Relaxed structures from a DFT study of these cases:
- tricarbonyl(trimethylenemethane)ruthenium adsorbed on a full inhibitor layer of ethanol (bound by EtOH + OH* → C2H5O* + H2O; 5.9 per nm²) on amorphous HfO2 with 6.7 OH per nm²
- the reaction [C2H5O]* + Ru(tmm)(CO)3 → [C2H5O]Ru(tmm)(CO)2* + CO (Ru(tmm)(CO)3 = tricarbonyl(trimethylenemethane)ruthenium) at a full inhibitor layer of ethanol (bound by EtOH + OH* → C2H5O* + H2O; 5.9 per nm²) on amorphous HfO2 with 6.7 OH per nm²
- the reaction O-H* + Ru(tmm)(CO)3 → O-Ru(CO)3(tmm·H)* (Ru(tmm)(CO)3 = tricarbonyl(trimethylenemethane)ruthenium) at a full inhibitor layer of ethanol (bound by EtOH + OH* → C2H5O* + H2O; 5.9 per nm²) on amorphous HfO2 with 6.7 OH per nm²
- the reaction Ru(tmm)(CO)3 → Ru(tmm)(CO)2* + CO (Ru(tmm)(CO)3 = tricarbonyl(trimethylenemethane)ruthenium) at a full inhibitor layer of ethanol (bound by EtOH + OH* → C2H5O* + H2O; 5.9 per nm²) on amorphous HfO2 with 6.7 OH per nm²
- tricarbonyl(trimethylenemethane)ruthenium adsorbed on a full inhibitor layer of ethanol (bound by EtOH + OH* → C2H5O* + H2O; 5.9 per nm²), less one molecule per cell, on amorphous HfO2 with 6.7 OH per nm²
- the reaction O-H* + Ru(tmm)(CO)3 → O-Ru(CO)3(tmm·H)* (Ru(tmm)(CO)3 = tricarbonyl(trimethylenemethane)ruthenium) at a full inhibitor layer of ethanol (bound by EtOH + OH* → C2H5O* + H2O; 5.9 per nm²), less one molecule per cell, on amorphous HfO2 with 6.7 OH per nm²
- the reaction Ru(tmm)(CO)3 → Ru(tmm)(CO)2* + CO (Ru(tmm)(CO)3 = tricarbonyl(trimethylenemethane)ruthenium) at a full inhibitor layer of ethanol (bound by EtOH + OH* → C2H5O* + H2O; 5.9 per nm²), less one molecule per cell, on amorphous HfO2 with 6.7 OH per nm²
- the reaction [C2H5O]* + Ru(tmm)(CO)3 → [C2H5O]Ru(tmm)(CO)2* + CO (Ru(tmm)(CO)3 = tricarbonyl(trimethylenemethane)ruthenium) at a full inhibitor layer of ethanol (bound by EtOH + OH* → C2H5O* + H2O; 5.9 per nm²), less one molecule per cell, on amorphous HfO2 with 6.7 OH per nm²

They can include metastable forms and reference structures, such as a clean host or a free molecule. Learned potentials proposed many of the starting structures, and made any amorphous part.

A slab (C19H44Hf28O66Ru), relaxed in r2SCAN+rVV10 with the first 49 atoms held:
158
Lattice="11.0452 0 0 -0.3012 10.8186 0 0 0 30" pbc="T T F"
H 3.936 6.808 6
O 4.147 7.473 6.655
H 0.503 1.544 7.021
H 2.618 3.776 7.005
O 1.034 0.885 7.479
O 1.971 3.436 7.627
H 6.892 8.544 7.691
O 1.544 9.102 7.87
O 9.528 8.735 8.066
Hf 3.057 7.979 8.209
H 4.377 10.627 8.22
O 2.018 6.307 8.3
O 4.565 9.685 8.312
O 6.901 8.257 8.61
Hf -0.088 9.996 8.559
O 10.165 4.413 8.75
Hf 2.333 1.742 8.914
O 4.261 1.958 8.916
Hf 1.026 4.792 8.981
H 6.879 6.044 8.958
O 9.872 0.572 9.287
O 6.962 5.309 9.578
O 7.571 2.533 9.751
Hf 8.725 8.243 9.782
O 1.72 0.124 9.932
Hf 5.617 9.168 10.042
O 1.548 3.061 10.13
Hf 8.717 4.309 10.109
O 3.958 7.954 10.117
Hf 5.618 2.347 10.356
O 9.403 6.454 10.389
O 10.53 9.066 10.431
O 5.564 0.263 10.567
Hf 8.797 1.012 10.78
O 7.66 9.826 10.836
O 0.983 5.385 10.872
O 5.046 4.194 10.951
O 6.887 7.56 10.973
O 9.74 2.813 11.216
Hf 6.206 5.764 11.69
O 1.466 8.172 11.661
Hf 0.733 10.249 11.7
Hf -0.152 6.857 11.828
Hf 0.517 3.438 11.92
O 7.726 4.499 11.956
O 4.279 2.079 12.061
O 6.846 1.814 12.203
Hf 3.387 7.977 12.179
O 5.192 9.052 12.168
O 9.975 0.179 12.252
O 1.003 1.493 12.356
O 4.173 6.12 12.351
O 2.79 10.19 12.549
Hf 5.156 0.295 12.635
O 10.278 5.04 12.582
Hf 4.037 3.96 12.816
O 9.402 8.107 12.802
Hf 7.373 8.686 12.758
O 2.069 4.004 13.154
O 6.75 6.883 13.46
O 6.706 10.463 13.504
Hf 7.471 3.147 13.591
O 5.796 4.308 13.624
O 0.452 9.91 13.727
O 0.4 6.869 13.895
Hf 10.779 1.069 13.988
O -0.064 3.159 14.204
O 3.018 8.121 14.244
O 8.853 1.744 14.285
O 4.459 0.063 14.537
Hf 10.241 5.147 14.562
Hf 10.155 8.605 14.739
O 8.29 4.708 14.831
Hf 2.242 10.094 14.761
O 3.854 2.793 14.885
O 7.906 8.737 14.886
O 6.544 1.888 15.049
H 5.672 5.029 14.952
O 1.533 1.234 15.101
Hf 1.868 3.346 15.121
O 3.216 5.217 15.134
Hf 7.89 0.155 15.166
Hf 1.926 6.798 15.339
Hf 7.481 6.653 15.387
O 9.608 10.507 15.353
O 9.514 6.833 15.593
O 0.756 5.043 15.798
O 5.788 5.483 15.858
O 0.992 8.627 15.86
Hf 4.843 1.448 15.959
O 3.061 10.807 16.71
O 6.141 10.796 16.701
H 7.772 3.348 17.014
Hf 4.17 4.886 16.967
H 5.897 9.917 17.017
O 2.482 3.527 17.194
O 2.906 6.63 17.208
O 7.187 7.317 17.249
O 5.132 2.961 17.424
H 8.712 8.695 17.526
O 9.038 1.032 17.694
H 2.984 8.601 17.733
H 1.983 1.075 17.794
C 2.563 0.149 17.879
H 7.166 4.736 17.923
H 1.542 10.142 17.926
C 7.404 3.675 17.988
H 0.75 2.864 18.094
H 0.953 4.615 18.057
H 9.56 6.393 18.071
C 8.095 7.971 18.092
C 1.486 3.672 18.215
C 2.919 7.631 18.227
C 6.186 2.875 18.398
H 6.446 1.816 18.518
H 0.788 7.724 18.467
H 8.206 3.554 18.72
O 4.838 5.423 18.71
C 8.96 0.89 18.829
C 9.007 6.985 18.804
H 3.817 7.496 18.827
H 7.539 8.562 18.835
C 3.44 0.178 19.117
H 4.115 1.039 19.093
C 1.675 7.552 19.081
H 3.746 10.092 19.189
H 5.789 3.231 19.354
H 8.424 6.307 19.43
H 9.731 7.503 19.435
H 5.776 7.044 19.536
C 2.097 3.631 19.597
H 1.589 6.571 19.554
H 2.843 4.42 19.705
H 2.586 2.676 19.795
C 5.524 6.003 19.779
H 6.478 5.476 19.919
H 1.708 8.309 19.869
H 2.836 0.254 20.026
H 10.688 9.696 19.953
H 0.607 1.23 20.254
H 1.321 3.791 20.348
Ru 8.899 0.659 20.723
O 6.038 9.807 20.841
C 10.066 9.788 20.836
C 6.989 10.441 20.781
H 3.774 6.458 20.974
C -0.029 1.271 21.13
C 4.73 5.938 21.071
C 8.088 2.329 21.185
H 9.642 8.869 21.22
H 4.53 4.901 21.35
O 7.637 3.328 21.515
C 10.606 0.047 21.742
H 0.062 2.158 21.744
H 5.294 6.406 21.881
C 9.639 0.184 22.787
H 8.901 10.108 23.212
H 9.696 1.045 23.441

A slab (C12H38Hf28O63), relaxed in r2SCAN+rVV10 with the first 49 atoms held:
141
Lattice="11.0452 0 0 -0.3012 10.8186 0 0 0 30" pbc="T T F"
H 3.936 6.808 6
O 4.147 7.473 6.655
H 0.503 1.544 7.021
H 2.618 3.776 7.005
O 1.034 0.885 7.479
O 1.971 3.436 7.627
H 6.892 8.544 7.691
O 1.544 9.102 7.87
O 9.528 8.735 8.066
Hf 3.057 7.979 8.209
H 4.377 10.627 8.22
O 2.018 6.307 8.3
O 4.565 9.685 8.312
O 6.901 8.257 8.61
Hf -0.088 9.996 8.559
O 10.165 4.413 8.75
Hf 2.333 1.742 8.914
O 4.261 1.958 8.916
Hf 1.026 4.792 8.981
H 6.879 6.044 8.958
O 9.872 0.572 9.287
O 6.962 5.309 9.578
O 7.571 2.533 9.751
Hf 8.725 8.243 9.782
O 1.72 0.124 9.932
Hf 5.617 9.168 10.042
O 1.548 3.061 10.13
Hf 8.717 4.309 10.109
O 3.958 7.954 10.117
Hf 5.618 2.347 10.356
O 9.403 6.454 10.389
O 10.53 9.066 10.431
O 5.564 0.263 10.567
Hf 8.797 1.012 10.78
O 7.66 9.826 10.836
O 0.983 5.385 10.872
O 5.046 4.194 10.951
O 6.887 7.56 10.973
O 9.74 2.813 11.216
Hf 6.206 5.764 11.69
O 1.466 8.172 11.661
Hf 0.733 10.249 11.7
Hf -0.152 6.857 11.828
Hf 0.517 3.438 11.92
O 7.726 4.499 11.956
O 4.279 2.079 12.061
O 6.846 1.814 12.203
Hf 3.387 7.977 12.179
O 5.192 9.052 12.168
O 9.97 0.181 12.261
O 1 1.493 12.357
O 4.174 6.12 12.352
Hf 5.155 0.296 12.633
O 10.281 5.039 12.588
O 2.785 10.192 12.55
Hf 4.038 3.959 12.821
O 9.407 8.106 12.805
Hf 7.379 8.682 12.751
O 2.069 4.007 13.156
O 6.754 6.882 13.466
O 6.712 10.461 13.472
Hf 7.475 3.151 13.587
O 5.799 4.31 13.625
O 0.446 9.914 13.733
O 0.396 6.872 13.901
Hf 10.785 1.073 13.996
O -0.058 3.162 14.213
O 3.02 8.115 14.239
O 8.858 1.75 14.287
O 4.473 0.034 14.538
Hf 10.242 5.152 14.569
Hf 10.158 8.61 14.749
O 8.293 4.71 14.834
Hf 2.245 10.09 14.762
O 3.855 2.777 14.867
O 7.913 8.749 14.874
O 6.534 1.877 15.011
H 5.696 5.002 14.97
Hf 7.888 0.15 15.131
O 1.54 1.234 15.101
Hf 1.876 3.349 15.125
O 3.23 5.201 15.144
Hf 1.938 6.788 15.335
Hf 7.476 6.663 15.392
O 9.607 10.524 15.388
O 9.508 6.841 15.61
O 0.763 5.046 15.803
Hf 4.844 1.442 15.944
O 5.813 5.456 15.877
O 0.999 8.621 15.858
O 6.492 0.005 16.699
O 3.069 10.805 16.702
H 7.824 3.2 17.038
Hf 4.193 4.876 16.985
H 5.977 9.952 17.052
O 2.506 3.528 17.198
O 2.941 6.637 17.187
O 7.104 7.376 17.222
O 5.155 2.941 17.41
H 8.487 8.898 17.481
H 2.805 8.612 17.666
H 2.016 1.097 17.795
C 2.57 0.156 17.872
H 1.526 10.17 17.909
H 0.731 2.917 18.049
C 7.465 3.509 18.021
H 7.299 4.588 17.997
H 1.035 4.653 18.116
C 7.897 8.168 18.064
C 1.51 3.673 18.222
C 2.955 7.664 18.178
H 9.51 6.757 18.254
C 6.196 2.77 18.391
H 6.406 1.699 18.479
H 3.945 7.687 18.633
H 0.891 7.447 18.72
H 7.246 8.76 18.727
H 8.241 3.295 18.762
O 4.812 5.376 18.76
C 8.84 7.324 18.904
C 3.445 0.149 19.109
H 4.133 0.999 19.103
C 1.87 7.442 19.205
H 3.738 10.053 19.162
H 5.807 3.12 19.348
H 8.274 6.62 19.518
C 2.097 3.505 19.607
H 5.829 6.944 19.575
H 9.443 7.954 19.564
H 2.531 2.515 19.738
H 2.002 6.485 19.714
H 2.88 4.244 19.785
C 5.205 6.098 19.892
H 2.839 0.216 20.016
H 1.884 8.237 19.955
H 1.313 3.643 20.356
H 6.887 4.852 20.449
H 4.319 6.513 20.394
C 5.971 5.247 20.889
H 5.362 4.41 21.235
H 6.243 5.853 21.757

A slab (C19H44Hf28O66Ru), relaxed in r2SCAN+rVV10 with the first 49 atoms held:
158
Lattice="11.0452 0 0 -0.3012 10.8186 0 0 0 30" pbc="T T F"
H 3.936 6.808 6
O 4.147 7.473 6.655
H 0.503 1.544 7.021
H 2.618 3.776 7.005
O 1.034 0.885 7.479
O 1.971 3.436 7.627
H 6.892 8.544 7.691
O 1.544 9.102 7.87
O 9.528 8.735 8.066
Hf 3.057 7.979 8.209
H 4.377 10.627 8.22
O 2.018 6.307 8.3
O 4.565 9.685 8.312
O 6.901 8.257 8.61
Hf -0.088 9.996 8.559
O 10.165 4.413 8.75
Hf 2.333 1.742 8.914
O 4.261 1.958 8.916
Hf 1.026 4.792 8.981
H 6.879 6.044 8.958
O 9.872 0.572 9.287
O 6.962 5.309 9.578
O 7.571 2.533 9.751
Hf 8.725 8.243 9.782
O 1.72 0.124 9.932
Hf 5.617 9.168 10.042
O 1.548 3.061 10.13
Hf 8.717 4.309 10.109
O 3.958 7.954 10.117
Hf 5.618 2.347 10.356
O 9.403 6.454 10.389
O 10.53 9.066 10.431
O 5.564 0.263 10.567
Hf 8.797 1.012 10.78
O 7.66 9.826 10.836
O 0.983 5.385 10.872
O 5.046 4.194 10.951
O 6.887 7.56 10.973
O 9.74 2.813 11.216
Hf 6.206 5.764 11.69
O 1.466 8.172 11.661
Hf 0.733 10.249 11.7
Hf -0.152 6.857 11.828
Hf 0.517 3.438 11.92
O 7.726 4.499 11.956
O 4.279 2.079 12.061
O 6.846 1.814 12.203
Hf 3.387 7.977 12.179
O 5.192 9.052 12.168
O 9.996 0.188 12.231
O 1.018 1.501 12.351
O 4.174 6.124 12.351
Hf 5.179 0.293 12.637
O 10.257 5.037 12.552
O 2.794 10.198 12.565
Hf 4.023 3.962 12.801
O 9.389 8.139 12.823
Hf 7.357 8.641 12.804
O 2.053 4.044 13.158
O 6.79 6.828 13.485
O 6.716 10.445 13.53
Hf 7.454 3.155 13.588
O 5.777 4.29 13.624
O 0.444 9.922 13.722
O 0.427 6.857 13.854
Hf 10.769 1.074 13.96
O -0.082 3.155 14.177
O 3.031 8.122 14.243
O 8.829 1.735 14.275
Hf 10.228 5.141 14.522
O 4.497 0.025 14.561
Hf 10.154 8.617 14.747
Hf 2.245 10.083 14.737
O 3.809 2.794 14.81
O 8.282 4.688 14.852
H 5.66 4.964 15.006
O 7.84 8.699 15.015
O 1.509 1.253 15.086
O 6.511 1.898 15.064
Hf 1.837 3.358 15.112
Hf 7.869 0.175 15.208
O 3.222 5.23 15.167
Hf 1.915 6.793 15.317
O 9.584 10.517 15.324
Hf 7.507 6.581 15.51
O 9.532 6.828 15.457
O 0.734 5.048 15.763
O 0.99 8.624 15.821
Hf 4.767 1.506 15.917
O 5.787 5.385 15.919
H 5.474 10.026 16.586
O 3.299 0.014 16.678
O 6.048 10.779 16.792
Hf 4.114 4.931 17.022
O 5.636 7.791 17.072
C 9.045 1.288 17.189
H 7.549 3.287 17.241
O 2.432 3.581 17.185
O 2.805 6.64 17.233
O 4.951 2.935 17.445
O 7.941 6.394 17.478
H 1.836 1.155 17.59
C 2.354 0.204 17.739
H 9.291 4.856 17.722
H 9.99 6.461 17.651
H 1.297 10.232 17.676
O 9.9 1.685 17.809
H 2.569 8.592 17.769
O 9.796 8.944 17.834
C 6.19 8.417 17.879
H 0.627 3.07 18.026
C 9.132 5.901 18.04
H 1.011 4.783 18.085
C 8.731 9.318 18.073
C 7.16 3.487 18.243
C 1.435 3.782 18.202
H 6.954 4.553 18.287
C 2.73 7.633 18.259
H 6.131 1.612 18.488
C 5.91 2.686 18.479
H 0.654 7.316 18.725
O 4.737 5.437 18.801
H 3.692 7.672 18.768
Ru 7.067 9.792 18.783
H 7.931 3.252 18.978
C 3.055 0.182 19.075
H 3.755 1.016 19.146
C 1.615 7.354 19.239
H 3.317 10.077 19.204
H 5.446 2.935 19.439
C 1.995 3.592 19.594
C 9.146 5.97 19.555
H 6.303 6.495 19.556
H 2.371 2.581 19.739
H 2.811 4.292 19.784
H 1.777 6.411 19.764
H 2.335 0.27 19.894
H 10.082 5.551 19.936
C 5.343 6.076 19.886
H 9.079 7.005 19.887
H 8.318 5.414 19.997
H 1.568 8.156 19.982
H 7.696 1.535 20.116
C 8.133 0.552 20.226
H 4.721 6.918 20.226
H 1.207 3.775 20.329
H 5.45 0.465 20.368
H 9.208 0.523 20.363
C 5.654 10.336 20.495
C 7.648 9.029 20.7
H 6.286 4.358 20.819
H 8.719 8.952 20.846
H 5.045 9.504 20.826
C 7.042 10.331 20.792
H 7.074 8.162 21.004
C 5.572 5.145 21.065
H 4.637 4.678 21.382
H 5.974 5.71 21.91

A slab (C18H44Hf28O65Ru), relaxed in r2SCAN+rVV10 with the first 49 atoms held:
156
Lattice="11.0452 0 0 -0.3012 10.8186 0 0 0 30" pbc="T T F"
H 3.936 6.808 6
O 4.147 7.473 6.655
H 0.503 1.544 7.021
H 2.618 3.776 7.005
O 1.034 0.885 7.479
O 1.971 3.436 7.627
H 6.892 8.544 7.691
O 1.544 9.102 7.87
O 9.528 8.735 8.066
Hf 3.057 7.979 8.209
H 4.377 10.627 8.22
O 2.018 6.307 8.3
O 4.565 9.685 8.312
O 6.901 8.257 8.61
Hf -0.088 9.996 8.559
O 10.165 4.413 8.75
Hf 2.333 1.742 8.914
O 4.261 1.958 8.916
Hf 1.026 4.792 8.981
H 6.879 6.044 8.958
O 9.872 0.572 9.287
O 6.962 5.309 9.578
O 7.571 2.533 9.751
Hf 8.725 8.243 9.782
O 1.72 0.124 9.932
Hf 5.617 9.168 10.042
O 1.548 3.061 10.13
Hf 8.717 4.309 10.109
O 3.958 7.954 10.117
Hf 5.618 2.347 10.356
O 9.403 6.454 10.389
O 10.53 9.066 10.431
O 5.564 0.263 10.567
Hf 8.797 1.012 10.78
O 7.66 9.826 10.836
O 0.983 5.385 10.872
O 5.046 4.194 10.951
O 6.887 7.56 10.973
O 9.74 2.813 11.216
Hf 6.206 5.764 11.69
O 1.466 8.172 11.661
Hf 0.733 10.249 11.7
Hf -0.152 6.857 11.828
Hf 0.517 3.438 11.92
O 7.726 4.499 11.956
O 4.279 2.079 12.061
O 6.846 1.814 12.203
Hf 3.387 7.977 12.179
O 5.192 9.052 12.168
O 9.985 0.193 12.243
O 4.175 6.125 12.35
O 1.013 1.498 12.353
Hf 5.177 0.298 12.634
O 10.255 5.038 12.552
O 2.792 10.198 12.566
Hf 4.024 3.964 12.801
O 9.395 8.141 12.828
Hf 7.367 8.628 12.795
O 2.054 4.044 13.151
O 6.794 6.824 13.479
O 6.737 10.445 13.499
Hf 7.455 3.161 13.586
O 5.778 4.296 13.622
O 0.441 9.923 13.728
O 0.435 6.85 13.855
Hf 10.764 1.076 13.975
O -0.079 3.157 14.17
O 3.032 8.114 14.242
O 8.826 1.751 14.306
Hf 10.23 5.145 14.523
O 4.511 0.002 14.559
Hf 2.25 10.072 14.737
O 3.811 2.786 14.797
O 8.281 4.699 14.844
Hf 10.156 8.632 14.761
O 6.493 1.88 15.022
H 5.652 4.988 14.993
O 7.828 8.702 15.007
O 1.515 1.248 15.089
Hf 1.838 3.353 15.104
Hf 7.853 0.165 15.166
O 3.223 5.213 15.166
Hf 1.92 6.782 15.321
O 9.562 10.53 15.337
Hf 7.508 6.586 15.51
O 9.534 6.837 15.453
O 0.737 5.041 15.766
O 1 8.62 15.822
Hf 4.762 1.499 15.906
O 5.779 5.406 15.908
H 5.542 10.061 16.649
O 3.023 10.811 16.675
O 6.405 0.016 16.8
Hf 4.128 4.906 17.021
H 7.669 2.899 17.129
O 5.684 7.822 17.108
O 2.437 3.541 17.178
O 2.816 6.608 17.24
O 4.993 2.92 17.431
O 7.954 6.365 17.47
H 1.859 1.105 17.615
H 9.368 4.877 17.65
H 9.995 6.514 17.67
H 1.36 10.178 17.715
C 2.4 0.166 17.758
H 2.672 8.568 17.781
O 9.841 9.001 17.776
C 6.255 8.457 17.898
H 0.665 2.893 18.015
H 7.178 4.373 17.956
H 0.918 4.638 18.046
C 9.16 5.897 18.019
C 8.79 9.401 18.036
C 7.298 3.298 18.078
C 1.419 3.675 18.182
C 2.751 7.598 18.27
C 5.98 2.667 18.445
H 6.083 1.583 18.554
H 0.64 7.407 18.637
H 8.051 3.115 18.846
O 4.808 5.413 18.776
H 3.689 7.576 18.822
Ru 7.134 9.837 18.788
C 3.134 0.163 19.077
H 3.825 1.007 19.128
C 1.578 7.375 19.193
H 3.412 10.067 19.2
H 5.594 3.063 19.387
C 9.153 5.884 19.535
H 6.445 6.402 19.464
C 1.99 3.559 19.578
H 2.461 2.591 19.738
H 1.657 6.413 19.704
H 2.74 4.334 19.753
C 5.467 6.064 19.824
H 2.432 0.247 19.912
H 8.366 5.242 19.932
H 10.115 5.518 19.908
H 9.002 6.892 19.921
H 1.547 8.163 19.951
H 4.904 6.962 20.125
C 8.209 0.591 20.241
H 7.749 1.565 20.156
H 1.191 3.683 20.313
H 5.529 0.461 20.434
H 9.286 0.58 20.36
C 5.751 10.338 20.533
C 7.761 9.054 20.679
H 6.311 4.345 20.848
H 8.836 8.981 20.799
C 7.144 10.349 20.804
H 5.16 9.493 20.867
C 5.639 5.181 21.048
H 7.199 8.178 20.985
H 4.678 4.781 21.379
H 6.067 5.764 21.868

A slab (C12H38Hf28O63), relaxed in r2SCAN+rVV10 with the first 49 atoms held:
141
Lattice="11.0452 0 0 -0.3012 10.8186 0 0 0 30" pbc="T T F"
H 3.936 6.808 6
O 4.147 7.473 6.655
H 0.503 1.544 7.021
H 2.618 3.776 7.005
O 1.034 0.885 7.479
O 1.971 3.436 7.627
H 6.892 8.544 7.691
O 1.544 9.102 7.87
O 9.528 8.735 8.066
Hf 3.057 7.979 8.209
H 4.377 10.627 8.22
O 2.018 6.307 8.3
O 4.565 9.685 8.312
O 6.901 8.257 8.61
Hf -0.088 9.996 8.559
O 10.165 4.413 8.75
Hf 2.333 1.742 8.914
O 4.261 1.958 8.916
Hf 1.026 4.792 8.981
H 6.879 6.044 8.958
O 9.872 0.572 9.287
O 6.962 5.309 9.578
O 7.571 2.533 9.751
Hf 8.725 8.243 9.782
O 1.72 0.124 9.932
Hf 5.617 9.168 10.042
O 1.548 3.061 10.13
Hf 8.717 4.309 10.109
O 3.958 7.954 10.117
Hf 5.618 2.347 10.356
O 9.403 6.454 10.389
O 10.53 9.066 10.431
O 5.564 0.263 10.567
Hf 8.797 1.012 10.78
O 7.66 9.826 10.836
O 0.983 5.385 10.872
O 5.046 4.194 10.951
O 6.887 7.56 10.973
O 9.74 2.813 11.216
Hf 6.206 5.764 11.69
O 1.466 8.172 11.661
Hf 0.733 10.249 11.7
Hf -0.152 6.857 11.828
Hf 0.517 3.438 11.92
O 7.726 4.499 11.956
O 4.279 2.079 12.061
O 6.846 1.814 12.203
Hf 3.387 7.977 12.179
O 5.192 9.052 12.168
O 9.969 0.18 12.261
O 1 1.492 12.357
O 4.175 6.12 12.351
Hf 5.155 0.297 12.632
O 10.281 5.039 12.588
O 2.785 10.191 12.551
Hf 4.039 3.961 12.822
O 9.408 8.105 12.805
Hf 7.379 8.682 12.751
O 2.07 4.002 13.153
O 6.754 6.882 13.466
O 6.711 10.461 13.473
Hf 7.474 3.151 13.588
O 5.8 4.311 13.627
O 0.447 9.913 13.733
O 0.398 6.87 13.9
Hf 10.785 1.072 13.995
O -0.059 3.161 14.211
O 3.021 8.114 14.24
O 8.858 1.749 14.287
O 4.472 0.037 14.537
Hf 10.242 5.151 14.569
Hf 10.159 8.61 14.749
O 8.293 4.709 14.835
Hf 2.246 10.088 14.763
O 3.858 2.78 14.872
O 7.914 8.749 14.873
O 6.535 1.878 15.015
H 5.695 5.005 14.973
Hf 7.888 0.15 15.132
O 1.542 1.234 15.101
Hf 1.875 3.347 15.123
O 3.228 5.201 15.135
Hf 1.937 6.786 15.335
Hf 7.478 6.664 15.392
O 9.607 10.523 15.388
O 9.509 6.841 15.608
O 0.762 5.042 15.802
Hf 4.845 1.441 15.945
O 5.811 5.46 15.88
O 0.999 8.62 15.857
O 6.493 0.007 16.702
O 3.074 10.798 16.703
H 7.83 3.206 17.046
Hf 4.188 4.88 16.985
H 5.975 9.955 17.056
O 2.508 3.526 17.193
O 2.93 6.62 17.193
O 7.123 7.378 17.224
O 5.154 2.94 17.416
H 8.547 8.869 17.44
H 2.848 8.596 17.684
H 2.026 1.084 17.807
C 2.58 0.143 17.877
H 1.537 10.156 17.912
C 7.459 3.53 18.02
H 7.279 4.606 17.965
C 7.93 8.178 18.043
H 0.751 2.877 18.054
H 1.015 4.621 18.11
C 1.512 3.653 18.22
C 2.934 7.638 18.195
H 9.489 6.721 18.302
C 6.199 2.778 18.392
H 6.422 1.709 18.477
H 0.838 7.481 18.638
H 3.898 7.601 18.697
H 7.293 8.816 18.677
H 8.232 3.346 18.771
O 4.784 5.39 18.769
C 8.84 7.341 18.925
C 3.46 0.13 19.112
H 4.155 0.974 19.101
C 1.793 7.451 19.167
H 3.744 10.028 19.166
H 5.812 3.112 19.358
C 2.112 3.508 19.601
H 8.249 6.688 19.57
H 9.466 7.979 19.554
H 2.595 2.54 19.725
H 1.878 6.493 19.686
H 2.856 4.287 19.777
H 6.474 5.255 19.902
H 5.757 7.657 19.896
H 1.794 8.248 19.915
H 2.856 0.206 20.019
C 5.416 5.53 20.006
H 1.327 3.604 20.355
C 5.335 6.929 20.591
H 4.971 4.818 20.718
H 4.305 7.21 20.817
H 5.91 6.97 21.519

A slab (C19H44Hf28O66Ru), relaxed in r2SCAN+rVV10 with the first 49 atoms held:
158
Lattice="11.0452 0 0 -0.3012 10.8186 0 0 0 30" pbc="T T F"
H 3.936 6.808 6
O 4.147 7.473 6.655
H 0.503 1.544 7.021
H 2.618 3.776 7.005
O 1.034 0.885 7.479
O 1.971 3.436 7.627
H 6.892 8.544 7.691
O 1.544 9.102 7.87
O 9.528 8.735 8.066
Hf 3.057 7.979 8.209
H 4.377 10.627 8.22
O 2.018 6.307 8.3
O 4.565 9.685 8.312
O 6.901 8.257 8.61
Hf -0.088 9.996 8.559
O 10.165 4.413 8.75
Hf 2.333 1.742 8.914
O 4.261 1.958 8.916
Hf 1.026 4.792 8.981
H 6.879 6.044 8.958
O 9.872 0.572 9.287
O 6.962 5.309 9.578
O 7.571 2.533 9.751
Hf 8.725 8.243 9.782
O 1.72 0.124 9.932
Hf 5.617 9.168 10.042
O 1.548 3.061 10.13
Hf 8.717 4.309 10.109
O 3.958 7.954 10.117
Hf 5.618 2.347 10.356
O 9.403 6.454 10.389
O 10.53 9.066 10.431
O 5.564 0.263 10.567
Hf 8.797 1.012 10.78
O 7.66 9.826 10.836
O 0.983 5.385 10.872
O 5.046 4.194 10.951
O 6.887 7.56 10.973
O 9.74 2.813 11.216
Hf 6.206 5.764 11.69
O 1.466 8.172 11.661
Hf 0.733 10.249 11.7
Hf -0.152 6.857 11.828
Hf 0.517 3.438 11.92
O 7.726 4.499 11.956
O 4.279 2.079 12.061
O 6.846 1.814 12.203
Hf 3.387 7.977 12.179
O 5.192 9.052 12.168
O 9.975 0.191 12.251
O 1.012 1.499 12.348
O 4.176 6.123 12.348
O 10.267 5.054 12.576
O 2.794 10.188 12.57
Hf 5.202 0.285 12.652
Hf 4.012 3.959 12.774
O 9.4 8.122 12.809
Hf 7.358 8.707 12.782
O 2.046 4.069 13.147
O 6.749 6.892 13.472
Hf 7.444 3.128 13.614
O 5.77 4.276 13.614
O 6.668 10.432 13.587
O 0.449 9.92 13.717
O 0.388 6.884 13.897
Hf 10.773 1.086 13.974
O -0.075 3.18 14.161
O 3.029 8.107 14.236
O 8.837 1.751 14.335
O 4.483 0.047 14.568
Hf 10.208 5.155 14.554
O 3.786 2.826 14.733
Hf 10.145 8.599 14.729
Hf 2.248 10.079 14.725
O 8.259 4.707 14.826
H 5.605 5.034 14.921
O 7.941 8.735 14.926
O 1.531 1.279 15.084
O 6.481 1.815 15.132
Hf 1.815 3.401 15.105
O 3.173 5.221 15.183
Hf 7.959 0.147 15.312
Hf 1.905 6.82 15.337
O 9.671 10.532 15.349
Hf 7.47 6.66 15.409
O 9.511 6.823 15.592
O 0.717 5.064 15.806
O 5.727 5.501 15.814
O 1.036 8.65 15.827
Hf 4.674 1.578 15.862
O 3.323 0.039 16.684
O 10.046 2.683 16.878
H 7.664 3.695 16.926
Hf 4.148 5 16.998
O 2.501 3.563 17.187
O 2.919 6.735 17.211
O 7.721 0.179 17.284
O 5.052 3.053 17.325
O 7.111 7.106 17.275
H 1.71 1.017 17.504
C 9.702 1.903 17.636
O 10.139 8.914 17.626
C 2.38 0.187 17.742
H 2.982 8.714 17.709
H 1.463 10.101 17.78
C 7.278 3.849 17.932
H 6.94 4.879 18.007
C 9.725 9.894 18.03
H 6.531 1.853 18.108
H 0.817 4.364 18.067
C 6.159 2.879 18.214
C 2.951 7.75 18.217
H 1.058 2.628 18.3
C 1.569 3.593 18.275
H 9.417 6.686 18.329
H 7.7 8.678 18.401
C 7.478 7.611 18.509
H 0.829 7.697 18.524
H 8.09 3.703 18.646
O 4.729 5.447 18.827
H 3.877 7.631 18.779
Ru 9.182 0.55 18.869
H 5.923 10.417 18.916
C 3.102 0.403 19.046
H 3.743 1.285 18.967
C 8.666 6.854 19.103
C 1.741 7.648 19.118
H 5.77 3.006 19.229
H 6.62 7.547 19.196
H 3.427 10.359 19.272
H 8.357 5.883 19.489
C 2.206 3.831 19.627
H 2.652 4.821 19.688
H 1.738 6.708 19.671
H 2.98 3.093 19.84
H 1.729 8.47 19.84
H 2.413 0.561 19.876
H 9.137 7.408 19.92
H 5.521 0.802 20.01
C 10.563 0.929 20.047
C 5.878 10.762 19.955
H 6.279 5.338 20.15
C 5.18 5.375 20.143
H 7.265 2.412 20.327
H 1.437 3.749 20.398
C 7.544 0.287 20.459
C 7.97 1.626 20.548
H 7.834 9.056 20.47
H 4.833 4.436 20.601
H 5.076 7.484 20.648
H 5.462 9.961 20.569
C 8.173 10.066 20.64
O 0.345 1.18 20.802
C 4.712 6.525 21.022
H 3.623 6.568 21.067
H 8.741 1.9 21.258
H 8.974 10.165 21.362
H 5.092 6.39 22.038
